Relaxed structures from a DFT study of these cases:
- MoCl5 adsorbed on a full inhibitor layer of acetic acid (bound by AcOH + OH* → C2H3O2* + H2O; 5.6 per nm²) on Cu2O(100) with 5.6 bridging OH per nm² (a model of copper's native oxide)
- the reaction [C2H3O2]* + MoCl5 → Cl* + [C2H3O2]MoCl4* at a full inhibitor layer of acetic acid (bound by AcOH + OH* → C2H3O2* + H2O; 5.6 per nm²) on Cu2O(100) with 5.6 bridging OH per nm² (a model of copper's native oxide)
- MoCl5 adsorbed on a full inhibitor layer of acetic acid (bound by AcOH + OH* → C2H3O2* + H2O; 5.6 per nm²), less one molecule per cell, on Cu2O(100) with 5.6 bridging OH per nm² (a model of copper's native oxide)
- the reaction [C2H3O2]* + MoCl5 → Cl* + [C2H3O2]MoCl4* at a full inhibitor layer of acetic acid (bound by AcOH + OH* → C2H3O2* + H2O; 5.6 per nm²), less one molecule per cell, on Cu2O(100) with 5.6 bridging OH per nm² (a model of copper's native oxide)
- the reaction O-H* + MoCl5 → O-MoCl4* + HCl at a full inhibitor layer of acetic acid (bound by AcOH + OH* → C2H3O2* + H2O; 5.6 per nm²), less one molecule per cell, on Cu2O(100) with 5.6 bridging OH per nm² (a model of copper's native oxide)

They can include metastable forms and reference structures, such as a clean host or a free molecule. Learned potentials proposed many of the starting structures, and made any amorphous part.

A slab (C16Cl5Cu64H32MoO48, net moment 1 μB), relaxed in r2SCAN+rVV10 with the first 56 atoms held:
166
Lattice="11.9648 0 0 0 11.9648 0 0 0 30" pbc="T T F"
H 2.984 0.804 6.008
H 8.967 0.816 6.012
H 5.975 3.802 6.002
H 11.955 3.81 6.005
H 2.991 6.791 6.003
H 8.97 6.787 6
H 5.982 9.79 6.003
H 11.963 9.783 6.015
O 5.976 2.989 6.521
O 11.957 2.994 6.521
O 2.989 5.976 6.522
O 8.971 5.975 6.521
O 5.98 8.975 6.521
O 11.962 8.967 6.53
O 2.984 11.954 6.526
O 8.966 11.963 6.525
Cu 1.565 0.014 7.71
Cu 4.402 0.014 7.711
Cu 7.549 0.019 7.712
Cu 10.384 0.017 7.71
Cu 1.411 3.013 7.706
Cu 4.558 3.011 7.706
Cu 7.394 3.013 7.707
Cu 10.54 3.014 7.707
Cu 1.57 6.001 7.707
Cu 4.406 5.999 7.709
Cu 7.552 5.999 7.706
Cu 10.388 6.001 7.708
Cu 1.416 8.988 7.714
Cu 4.563 8.997 7.707
Cu 7.397 8.995 7.708
Cu 10.542 8.988 7.713
O 5.975 0.001 8.656
O 2.984 2.989 8.651
O 8.967 2.991 8.653
O 5.98 5.982 8.652
O 11.962 5.983 8.652
O 2.992 8.972 8.655
O 8.968 8.971 8.656
O 11.957 11.963 8.655
Cu 2.983 1.487 9.713
Cu 5.978 1.505 9.71
Cu 8.969 1.488 9.714
Cu 11.959 1.503 9.708
Cu 2.985 4.491 9.708
Cu 5.98 4.481 9.716
Cu 8.97 4.493 9.71
Cu 11.96 4.482 9.714
Cu 2.989 7.469 9.715
Cu 5.978 7.486 9.708
Cu 8.969 7.469 9.718
Cu 11.961 7.485 9.71
Cu 2.986 10.476 9.71
Cu 5.977 10.463 9.717
Cu 8.969 10.476 9.71
Cu 11.958 10.46 9.715
O 3.022 0.003 10.808
O 9.08 0 10.78
O 0.036 2.995 10.795
O 5.943 2.996 10.786
O 3.071 5.97 10.768
O 8.911 5.975 10.779
O 6.008 8.96 10.803
O 11.75 8.972 10.794
Cu 10.61 0.021 11.8
Cu 7.456 3.004 11.822
Cu 10.476 3.01 11.826
Cu 1.54 6.068 11.755
Cu 10.403 6.064 11.837
Cu 1.312 9.068 11.816
Cu 4.451 9.052 11.793
Cu 7.562 11.843 11.792
Cu 4.59 11.886 11.767
Cu 1.513 2.93 11.897
Cu 4.48 2.878 11.896
Cu 7.458 6.046 11.898
Cu 4.526 6.051 11.876
Cu 1.57 11.955 11.937
Cu 7.401 8.976 12.022
Cu 10.311 9.012 11.985
O 0.022 6.189 12.75
O 2.886 9.207 12.75
O 6.07 11.655 12.821
O 8.957 3.01 12.865
O 2.998 2.77 12.966
O 5.981 6.171 12.966
O 0.062 11.915 12.971
O 8.858 8.959 13.134
Cu 6.306 1.322 13.597
Cu 11.796 4.61 13.645
Cu 2.936 7.541 13.557
Cu 9.131 1.371 13.728
Cu 5.811 9.962 13.743
Cu 5.98 4.503 13.804
Cu 8.922 4.615 13.772
Cu 11.804 7.66 13.828
Cu 11.843 1.563 13.882
Cu 3.154 4.364 13.92
Cu 8.888 7.262 13.892
Cu 11.643 10.345 13.957
Cu 2.452 1.47 14.167
Cu 5.672 7.5 14.225
Cu 2.315 10.189 14.224
O 5.983 2.814 14.668
O 2.972 6.048 14.723
Cu 8.087 9.683 14.731
O 11.704 3.174 14.837
Cl 9.681 11.681 14.939
O 8.879 5.868 15.179
O 11.61 8.889 15.194
O 4.514 10.076 15.238
C 5.049 2.593 15.59
O 6.743 5.403 15.727
H 4.682 0.517 15.829
O 4.129 3.384 15.752
O 2.175 0.913 15.903
C 2.616 6.508 15.928
O 5.184 8.059 15.922
O 1.669 10.696 15.89
C 7.863 5.782 16.048
O 2.195 7.65 16.008
C 11.802 3.676 16.076
C 4.67 9.194 16.139
O 11.83 4.885 16.225
C 10.816 8.665 16.234
O 9.602 8.817 16.192
C 5.192 1.326 16.363
O 7.177 10.018 16.358
H 6.235 1.041 16.463
C 1.856 11.795 16.474
Cl 8.582 2.663 16.671
H 11.494 1.733 16.912
H 2.482 4.614 16.923
C 2.838 5.623 17.104
C 11.928 2.694 17.184
H 4.718 1.436 17.336
H 3.917 5.553 17.267
H 11.709 7.121 17.347
H 1.031 2.546 17.364
C 8.226 6.173 17.438
H 8.458 7.241 17.44
C 7.512 10.643 17.399
O 7.846 11.866 17.365
C 11.517 8.193 17.465
H 3.111 9.344 17.525
C 4.192 9.482 17.525
H 0.52 8.68 17.559
H 9.127 5.638 17.742
H 4.416 10.514 17.795
H 2.352 6.056 17.974
C 1.685 11.833 17.965
H 11.466 3.09 18.087
H 7.406 5.953 18.116
H 0.756 0.381 18.213
H 4.635 8.792 18.237
H 10.886 8.351 18.337
H 2.499 0.436 18.416
H 1.644 10.831 18.38
Mo 8.522 1.458 18.611
H 6.995 8.941 18.586
C 7.497 9.898 18.701
H 8.534 9.721 18.995
Cl 10.227 0.074 19.19
H 7.032 10.492 19.487
Cl 6.565 1.314 19.737
Cl 9.31 3.249 19.873

A slab (C16Cl5Cu64H32MoO48, net moment 1 μB), relaxed in r2SCAN+rVV10 with the first 56 atoms held:
166
Lattice="11.9648 0 0 0 11.9648 0 0 0 30" pbc="T T F"
H 2.984 0.804 6.008
H 8.967 0.816 6.012
H 5.975 3.802 6.002
H 11.955 3.81 6.005
H 2.991 6.791 6.003
H 8.97 6.787 6
H 5.982 9.79 6.003
H 11.963 9.783 6.015
O 5.976 2.989 6.521
O 11.957 2.994 6.521
O 2.989 5.976 6.522
O 8.971 5.975 6.521
O 5.98 8.975 6.521
O 11.962 8.967 6.53
O 2.984 11.954 6.526
O 8.966 11.963 6.525
Cu 1.565 0.014 7.71
Cu 4.402 0.014 7.711
Cu 7.549 0.019 7.712
Cu 10.384 0.017 7.71
Cu 1.411 3.013 7.706
Cu 4.558 3.011 7.706
Cu 7.394 3.013 7.707
Cu 10.54 3.014 7.707
Cu 1.57 6.001 7.707
Cu 4.406 5.999 7.709
Cu 7.552 5.999 7.706
Cu 10.388 6.001 7.708
Cu 1.416 8.988 7.714
Cu 4.563 8.997 7.707
Cu 7.397 8.995 7.708
Cu 10.542 8.988 7.713
O 5.975 0.001 8.656
O 2.984 2.989 8.651
O 8.967 2.991 8.653
O 5.98 5.982 8.652
O 11.962 5.983 8.652
O 2.992 8.972 8.655
O 8.968 8.971 8.656
O 11.957 11.963 8.655
Cu 2.983 1.487 9.713
Cu 5.978 1.505 9.71
Cu 8.969 1.488 9.714
Cu 11.959 1.503 9.708
Cu 2.985 4.491 9.708
Cu 5.98 4.481 9.716
Cu 8.97 4.493 9.71
Cu 11.96 4.482 9.714
Cu 2.989 7.469 9.715
Cu 5.978 7.486 9.708
Cu 8.969 7.469 9.718
Cu 11.961 7.485 9.71
Cu 2.986 10.476 9.71
Cu 5.977 10.463 9.717
Cu 8.969 10.476 9.71
Cu 11.958 10.46 9.715
O 3.131 0 10.777
O 9.029 0 10.782
O 5.941 2.991 10.797
O 11.957 2.995 10.793
O 3.097 5.973 10.781
O 8.776 5.975 10.783
O 6.101 8.966 10.796
O 11.779 8.97 10.787
Cu 10.598 0.028 11.738
Cu 1.526 6.014 11.722
Cu 10.43 2.942 11.833
Cu 1.51 2.955 11.843
Cu 10.304 5.999 11.78
Cu 1.386 9.009 11.754
Cu 7.416 2.876 11.883
Cu 4.459 2.967 11.893
Cu 7.345 6.041 11.945
Cu 4.599 9.003 11.853
Cu 4.589 11.843 11.886
Cu 1.664 11.939 11.862
Cu 7.559 11.862 11.859
Cu 4.51 6.036 11.959
Cu 7.499 8.961 11.996
Cu 10.337 9.024 11.972
O 11.908 6.058 12.641
O 2.975 9.116 12.685
O 0.117 11.898 12.815
O 2.966 2.816 12.945
O 8.935 2.812 12.907
O 6.099 11.633 12.926
O 5.925 6.157 13.095
O 8.91 9.045 13.148
Cu 11.895 4.522 13.613
Cu 2.837 7.521 13.601
Cu 11.918 7.579 13.654
Cu 3.133 1.104 13.788
Cu 9.284 1.218 13.813
Cu 5.937 1.275 13.781
Cu 0.107 1.493 13.778
Cu 8.691 4.404 13.788
Cu 11.837 10.327 13.814
Cu 5.867 4.463 13.865
Cu 6.17 7.975 13.869
Cu 3.075 4.373 13.985
Cu 8.849 7.402 14.04
Cu 2.487 10.353 13.976
Cu 5.525 10.446 14.228
Cu 8.042 9.741 14.718
O 5.701 2.79 14.806
O 0.034 3.063 14.751
O 2.837 6.064 14.799
O 8.557 5.793 15.014
O 11.962 8.85 14.997
Cl 9.874 11.474 14.95
O 3.504 0.581 15.589
O 5.528 7.795 15.71
O 1.951 10.958 15.66
C 4.874 2.84 15.846
O 3.805 3.437 15.781
O 6.622 5.052 15.847
O 4.809 9.907 15.848
O 10.084 8.047 15.908
C 0.215 3.457 16.023
C 7.656 5.692 15.994
C 2.688 6.597 16.016
C 11.138 8.656 16.022
O 2.402 7.781 16.092
C 2.775 11.731 16.226
Cl 8.811 2.543 16.319
O 0.082 4.626 16.313
C 5.068 8.768 16.354
O 7.607 9.781 16.567
H 0.252 1.413 16.686
H 1.758 2.334 16.847
H 5.91 1.312 16.927
C 0.668 2.385 16.954
C 5.379 2.245 17.107
H 8.008 7.443 17.117
H 2.396 4.808 17.155
H 4.005 5.512 17.249
C 2.938 5.745 17.213
H 11.89 10.258 17.184
C 8.014 6.362 17.272
C 11.644 9.204 17.311
O 7.995 11.836 17.319
H 6.093 2.968 17.513
H 0.613 8.687 17.544
C 7.824 10.593 17.507
H 9.027 6.079 17.561
C 2.878 11.688 17.72
H 4.572 2.108 17.82
C 4.782 8.614 17.819
H 0.414 2.645 17.979
H 7.298 6.082 18.041
H 3.701 8.596 17.954
H 3.929 11.701 18.007
H 2.643 6.296 18.102
H 10.911 9.067 18.1
H 2.39 10.797 18.106
H 2.401 0.605 18.152
H 5.213 7.692 18.202
Mo 8.88 1.509 18.367
H 5.179 9.471 18.361
Cl 10.646 0.194 18.882
H 7.615 8.973 18.902
C 7.863 10.03 18.901
Cl 9.815 3.399 19.344
H 8.865 10.171 19.31
H 7.183 10.586 19.547
Cl 7.144 1.438 19.822

A slab (C16Cu64H32O48), relaxed in r2SCAN+rVV10 with the first 56 atoms held:
160
Lattice="11.9648 0 0 0 11.9648 0 0 0 25" pbc="T T F"
H 2.984 0.804 6.008
H 8.967 0.816 6.012
H 5.975 3.802 6.002
H 11.955 3.81 6.005
H 2.991 6.791 6.003
H 8.97 6.787 6
H 5.982 9.79 6.003
H 11.963 9.783 6.015
O 5.976 2.989 6.521
O 11.957 2.994 6.521
O 2.989 5.976 6.522
O 8.971 5.975 6.521
O 5.98 8.975 6.521
O 11.962 8.967 6.53
O 2.984 11.954 6.526
O 8.966 11.963 6.525
Cu 1.565 0.014 7.71
Cu 4.402 0.014 7.711
Cu 7.549 0.019 7.712
Cu 10.384 0.017 7.71
Cu 1.411 3.013 7.706
Cu 4.558 3.011 7.706
Cu 7.394 3.013 7.707
Cu 10.54 3.014 7.707
Cu 1.57 6.001 7.707
Cu 4.406 5.999 7.708
Cu 7.552 5.999 7.706
Cu 10.388 6.001 7.708
Cu 1.416 8.988 7.714
Cu 4.563 8.997 7.707
Cu 7.397 8.995 7.708
Cu 10.542 8.988 7.713
O 5.975 0.001 8.656
O 2.984 2.989 8.651
O 8.967 2.991 8.653
O 5.98 5.982 8.652
O 11.962 5.983 8.652
O 2.992 8.972 8.655
O 8.968 8.971 8.656
O 11.957 11.963 8.655
Cu 2.983 1.487 9.713
Cu 5.978 1.505 9.71
Cu 8.969 1.488 9.714
Cu 11.959 1.503 9.708
Cu 2.985 4.491 9.708
Cu 5.98 4.481 9.716
Cu 8.97 4.493 9.71
Cu 11.96 4.482 9.714
Cu 2.989 7.469 9.715
Cu 5.978 7.486 9.708
Cu 8.969 7.469 9.718
Cu 11.961 7.485 9.71
Cu 2.986 10.476 9.71
Cu 5.977 10.463 9.717
Cu 8.969 10.476 9.71
Cu 11.958 10.46 9.715
O 2.987 0.001 10.807
O 5.998 2.993 10.786
O 11.949 2.994 10.783
O 3.063 5.975 10.785
O 8.872 5.974 10.788
O 0.033 8.969 10.788
O 6.001 8.972 10.791
O 8.959 11.956 10.801
Cu 7.494 2.841 11.834
Cu 1.48 2.935 11.838
Cu 4.5 2.949 11.841
Cu 10.46 2.862 11.848
Cu 1.532 6.029 11.788
Cu 10.399 5.99 11.796
Cu 7.535 8.962 11.812
Cu 10.469 11.949 11.841
Cu 4.524 6.1 11.898
Cu 7.406 6.081 11.9
Cu 10.507 9.038 11.872
Cu 1.537 9.051 11.855
Cu 4.566 9.075 11.941
Cu 7.493 11.865 11.907
Cu 1.51 11.964 11.906
Cu 4.461 11.957 11.91
O 11.948 6.091 12.765
O 8.97 2.644 12.896
O 2.986 2.856 12.871
O 9.006 9.06 12.916
O 3.024 9.218 12.933
O 5.978 11.817 12.944
O 11.944 11.934 12.931
O 5.962 6.276 13.007
Cu 9.053 4.339 13.637
Cu 3.013 4.471 13.745
Cu 11.944 4.515 13.698
Cu 0.026 7.642 13.747
Cu 6.138 1.468 13.807
Cu 6.009 4.612 13.769
Cu 2.921 7.586 13.772
Cu 6.262 8.079 13.776
Cu 0.051 10.299 13.772
Cu 11.912 1.519 13.895
Cu 8.989 7.5 13.917
Cu 9.114 1.179 14.026
Cu 3.451 1.446 13.988
Cu 8.007 10.054 14.128
Cu 2.64 10.658 14.071
Cu 5.41 10.545 14.178
O 6.189 3.046 14.789
O 9.003 5.85 14.784
O 2.927 6.011 14.778
O 11.954 3.076 14.883
O 0.195 8.947 15.072
O 9.433 0.27 15.62
O 3.826 0.921 15.75
O 5.94 7.962 15.678
O 2.167 11.391 15.748
O 4.805 9.887 15.815
O 7.688 10.832 15.809
C 8.877 5.358 16.021
O 10.088 8.837 15.957
C 6.208 3.264 16.112
C 2.773 6.167 16.101
C 11.286 9.018 16.087
C 11.867 3.412 16.178
O 8.954 4.15 16.18
C 3.015 0.151 16.343
C 5.282 8.82 16.318
C 8.653 11.491 16.291
H 2.759 4.022 16.356
O 5.96 4.368 16.549
O 11.924 4.575 16.514
H 6.245 1.154 16.551
O 2.582 7.275 16.56
H 0.328 1.401 16.801
H 8.04 7.17 16.789
C 6.621 2.096 16.95
H 7.714 2.087 16.938
C 2.919 4.933 16.934
H 10.639 1.943 17.034
C 11.683 2.254 17.107
C 8.655 6.337 17.122
H 3.944 4.912 17.31
H 0.487 10.305 17.281
H 9.627 6.729 17.429
C 11.963 9.334 17.382
H 0.795 8.604 17.545
C 3.091 0.11 17.839
H 2.218 4.98 17.763
C 5.071 8.606 17.788
C 8.874 11.38 17.77
H 6.283 2.244 17.974
H 8.191 5.821 17.959
H 8.918 10.323 18.034
H 11.905 2.554 18.129
H 5.257 7.568 18.051
H 4.058 8.89 18.064
H 4.017 11.559 18.102
H 9.782 11.891 18.08
H 3.145 1.121 18.242
H 11.252 9.335 18.203
H 5.779 9.246 18.323
H 2.252 11.533 18.266
H 8.015 11.816 18.285

A slab (C14Cl5Cu64H30MoO47, net moment 1 μB), relaxed in r2SCAN+rVV10 with the first 56 atoms held:
161
Lattice="11.9648 0 0 0 11.9648 0 0 0 27.5" pbc="T T F"
H 2.984 0.804 6.008
H 8.967 0.816 6.012
H 5.975 3.802 6.002
H 11.955 3.81 6.005
H 2.991 6.791 6.003
H 8.97 6.787 6
H 5.982 9.79 6.003
H 11.963 9.783 6.015
O 5.976 2.989 6.521
O 11.957 2.994 6.521
O 2.989 5.976 6.522
O 8.971 5.975 6.521
O 5.98 8.975 6.521
O 11.962 8.967 6.53
O 2.984 11.954 6.526
O 8.966 11.963 6.525
Cu 1.565 0.014 7.71
Cu 4.402 0.014 7.711
Cu 7.549 0.019 7.711
Cu 10.384 0.017 7.71
Cu 1.411 3.013 7.706
Cu 4.558 3.011 7.706
Cu 7.394 3.013 7.707
Cu 10.54 3.014 7.707
Cu 1.57 6.001 7.706
Cu 4.406 5.999 7.708
Cu 7.552 5.999 7.706
Cu 10.388 6.001 7.708
Cu 1.416 8.988 7.714
Cu 4.563 8.997 7.706
Cu 7.397 8.995 7.708
Cu 10.542 8.988 7.713
O 5.975 0.001 8.656
O 2.984 2.989 8.651
O 8.967 2.991 8.653
O 5.98 5.982 8.652
O 11.962 5.983 8.652
O 2.992 8.972 8.655
O 8.968 8.971 8.656
O 11.957 11.963 8.655
Cu 2.983 1.487 9.713
Cu 5.978 1.505 9.71
Cu 8.969 1.488 9.714
Cu 11.959 1.503 9.708
Cu 2.985 4.491 9.708
Cu 5.98 4.481 9.716
Cu 8.97 4.493 9.71
Cu 11.96 4.482 9.714
Cu 2.989 7.469 9.715
Cu 5.978 7.486 9.708
Cu 8.969 7.469 9.718
Cu 11.961 7.485 9.71
Cu 2.986 10.476 9.71
Cu 5.977 10.463 9.717
Cu 8.969 10.476 9.71
Cu 11.958 10.46 9.715
O 3.015 0.001 10.786
O 5.956 2.995 10.801
O 11.898 2.993 10.775
O 3.051 5.975 10.785
O 8.896 5.975 10.797
O 0.062 8.969 10.79
O 5.91 8.97 10.79
O 9.036 11.957 10.79
Cu 1.42 2.9 11.828
Cu 4.43 2.983 11.844
Cu 10.412 2.97 11.848
Cu 1.529 6.005 11.807
Cu 10.411 5.963 11.826
Cu 7.43 8.915 11.796
Cu 10.513 9.008 11.824
Cu 4.495 0.031 11.878
Cu 7.587 0.005 11.911
Cu 7.459 2.943 11.861
Cu 4.506 5.926 11.909
Cu 7.447 5.9 11.932
Cu 1.534 9.002 11.894
Cu 4.462 8.999 11.916
Cu 10.514 11.938 11.882
Cu 1.537 11.952 11.87
O 11.958 6.016 12.806
O 8.959 8.951 12.789
O 6.049 0.187 12.872
O 2.903 2.795 12.871
O 8.944 2.862 12.926
O 0.051 11.892 12.94
O 5.969 5.882 13.011
O 2.997 9.118 12.982
Cu 9.044 7.369 13.731
Cu 2.964 10.963 13.675
Cu 2.819 4.407 13.78
Cu 0.058 4.454 13.758
Cu 2.881 7.503 13.811
Cu 9.413 1.323 13.899
Cu 5.575 1.651 13.884
Cu 6.148 7.496 13.924
Cu 11.926 7.499 13.876
Cu 8.503 10.33 13.92
Cu 11.792 10.379 13.949
Cu 0.164 1.445 13.961
Cu 9.027 4.371 14.021
Cu 5.471 4.405 14.069
Cu 2.915 1.505 14.248
Cu 5.461 11.017 14.179
O 2.761 5.938 14.84
O 4.742 2.908 14.948
O 0.166 3.013 14.938
O 9.187 5.987 15.011
O 11.699 8.893 15.056
O 9.963 0.384 15.438
O 6.457 8.601 15.369
O 2.103 10.8 15.416
O 8.13 11.085 15.565
Cl 7.898 2.715 15.767
O 4.981 10.229 15.762
H 5.023 2.845 15.883
O 2.833 0.861 15.996
Cl 6.083 5.483 16.144
C 3.071 6.197 16.124
C 5.701 9.265 16.148
C 9.079 11.733 16.112
C 11.936 3.384 16.217
H 9.303 8.289 16.152
C 9.054 6.151 16.29
C 2.417 11.658 16.284
O 3.388 7.331 16.427
C 11.77 9.047 16.393
O 11.742 4.558 16.459
H 3.034 4.1 16.619
H 0.071 6.92 16.688
H 11.7 1.351 16.836
C 9.011 7.517 16.863
O 11.434 10.091 16.903
C 2.907 5.075 17.091
O 8.949 5.167 17.05
C 0.339 7.875 17.144
H 1.429 7.956 17.127
C 0.083 2.303 17.236
H 7.974 7.691 17.154
H 1.141 2.199 17.495
H 1.89 5.131 17.49
C 5.724 8.956 17.608
C 9.1 11.769 17.6
Mo 7.356 4.066 17.738
C 2.289 11.307 17.732
H 9.617 7.552 17.767
H 5.769 7.881 17.775
H 8.228 0.372 17.935
H 3.618 5.19 17.906
H 2.55 10.26 17.874
H 9.997 0.279 17.978
H 6.619 9.42 18.032
H 9.021 10.754 17.988
H 1.244 11.423 18.027
H 11.481 2.582 18.122
Cl 5.533 2.663 18.067
H 4.853 9.38 18.099
H 0.008 7.914 18.18
H 2.916 11.953 18.341
Cl 8.765 2.881 19.159
Cl 6.877 5.624 19.365

A slab (C14Cl5Cu64H30MoO47, net moment 1 μB), relaxed in r2SCAN+rVV10 with the first 56 atoms held:
161
Lattice="11.9648 0 0 0 11.9648 0 0 0 27.5" pbc="T T F"
H 2.984 0.804 6.008
H 8.967 0.816 6.012
H 5.975 3.802 6.002
H 11.955 3.81 6.005
H 2.991 6.791 6.003
H 8.97 6.787 6
H 5.982 9.79 6.003
H 11.963 9.783 6.015
O 5.976 2.989 6.521
O 11.957 2.994 6.521
O 2.989 5.976 6.522
O 8.971 5.975 6.521
O 5.98 8.975 6.521
O 11.962 8.967 6.53
O 2.984 11.954 6.526
O 8.966 11.963 6.525
Cu 1.565 0.014 7.71
Cu 4.402 0.014 7.711
Cu 7.549 0.019 7.711
Cu 10.384 0.017 7.71
Cu 1.411 3.013 7.706
Cu 4.558 3.011 7.706
Cu 7.394 3.013 7.707
Cu 10.54 3.014 7.707
Cu 1.57 6.001 7.706
Cu 4.406 5.999 7.708
Cu 7.552 5.999 7.706
Cu 10.388 6.001 7.708
Cu 1.416 8.988 7.714
Cu 4.563 8.997 7.706
Cu 7.397 8.995 7.708
Cu 10.542 8.988 7.713
O 5.975 0.001 8.656
O 2.984 2.989 8.651
O 8.967 2.991 8.653
O 5.98 5.982 8.652
O 11.962 5.983 8.652
O 2.992 8.972 8.655
O 8.968 8.971 8.656
O 11.957 11.963 8.655
Cu 2.983 1.487 9.713
Cu 5.978 1.505 9.71
Cu 8.969 1.488 9.714
Cu 11.959 1.503 9.708
Cu 2.985 4.491 9.708
Cu 5.98 4.481 9.716
Cu 8.97 4.493 9.71
Cu 11.96 4.482 9.714
Cu 2.989 7.469 9.715
Cu 5.978 7.486 9.708
Cu 8.969 7.469 9.718
Cu 11.961 7.485 9.71
Cu 2.986 10.476 9.71
Cu 5.977 10.463 9.717
Cu 8.969 10.476 9.71
Cu 11.958 10.46 9.715
O 5.94 2.99 10.788
O 11.786 2.991 10.75
O 3.055 5.979 10.771
O 8.868 5.976 10.778
O 5.943 8.966 10.805
O 11.939 8.975 10.799
O 3.065 11.962 10.815
O 9.146 11.96 10.799
Cu 1.323 2.922 11.762
Cu 4.396 2.937 11.789
Cu 10.332 2.913 11.847
Cu 10.399 6.037 11.768
Cu 1.518 6.054 11.754
Cu 7.4 2.873 11.88
Cu 4.519 5.876 11.867
Cu 7.421 5.873 11.898
Cu 4.457 9.006 11.898
Cu 7.418 8.969 11.898
Cu 10.435 9.011 11.875
Cu 1.459 9.079 11.895
Cu 4.596 11.9 11.862
Cu 1.61 11.951 11.942
Cu 7.696 11.954 11.915
Cu 10.563 11.954 11.995
O 2.832 2.833 12.744
O 11.944 6.169 12.727
O 6.147 0.02 12.875
O 8.879 2.745 12.934
O 8.927 9.025 12.926
O 5.965 5.797 12.983
O 2.959 9.162 12.958
O 0.134 11.924 13.032
Cu 2.74 4.485 13.603
Cu 0.004 4.569 13.628
Cu 9.124 4.382 13.726
Cu 9.114 7.431 13.788
Cu 11.92 7.667 13.797
Cu 9.117 10.767 13.798
Cu 5.595 1.473 13.884
Cu 5.369 4.257 13.93
Cu 5.539 7.387 13.858
Cu 2.835 7.565 13.88
Cu 11.913 10.292 13.873
Cu 3.532 10.566 14.032
Cu 6.519 10.606 14.033
Cu 0.171 1.507 14.072
Cu 9.469 1.447 14.165
Cu 2.719 1.626 14.166
O 4.56 2.75 14.752
O 9.251 5.888 14.838
O 2.722 5.953 14.802
O 0.132 3.201 14.901
O 11.751 8.923 15.178
O 5.03 8.342 15.377
O 10.517 0.854 15.631
Cl 7.498 1.937 15.636
O 6.819 9.666 15.597
O 4.117 11.361 15.62
H 4.682 2.793 15.721
O 9.502 10.836 15.686
O 2.409 0.822 15.822
Cl 6.15 5.202 15.97
O 1.734 9.616 16.044
C 0.076 3.784 16.107
C 2.843 5.488 16.06
C 9.118 5.723 16.119
C 5.872 8.986 16.082
O 11.866 4.994 16.154
C 0.706 8.973 16.155
C 10.22 11.721 16.209
C 3.279 0.045 16.318
O 2.777 4.292 16.252
H 9.554 7.785 16.463
O 8.992 4.564 16.569
H 3.006 7.509 16.818
C 9.105 6.933 16.974
H 0.718 1.985 17.064
C 3.08 6.477 17.15
H 0.191 7.155 17.143
H 8.059 7.161 17.194
C 0.206 2.913 17.302
C 0.313 8.215 17.383
Mo 7.318 3.607 17.458
H 4.087 6.292 17.529
H 11.882 11.404 17.484
C 5.73 8.91 17.569
C 10.795 11.5 17.573
H 11.161 2.695 17.664
H 11.313 8.58 17.731
H 4.696 9.132 17.834
C 3.3 11.833 17.801
H 9.59 6.72 17.925
H 5.932 7.887 17.901
Cl 5.284 2.608 17.971
H 2.384 6.264 17.96
H 10.375 10.607 18.027
H 2.768 10.903 18.019
H 0.741 3.462 18.074
H 6.407 9.604 18.06
H 10.589 0.403 18.198
H 1.06 8.343 18.161
H 4.325 11.737 18.151
H 2.807 0.699 18.299
Cl 8.694 2.291 18.797
Cl 7.15 5.209 19.133
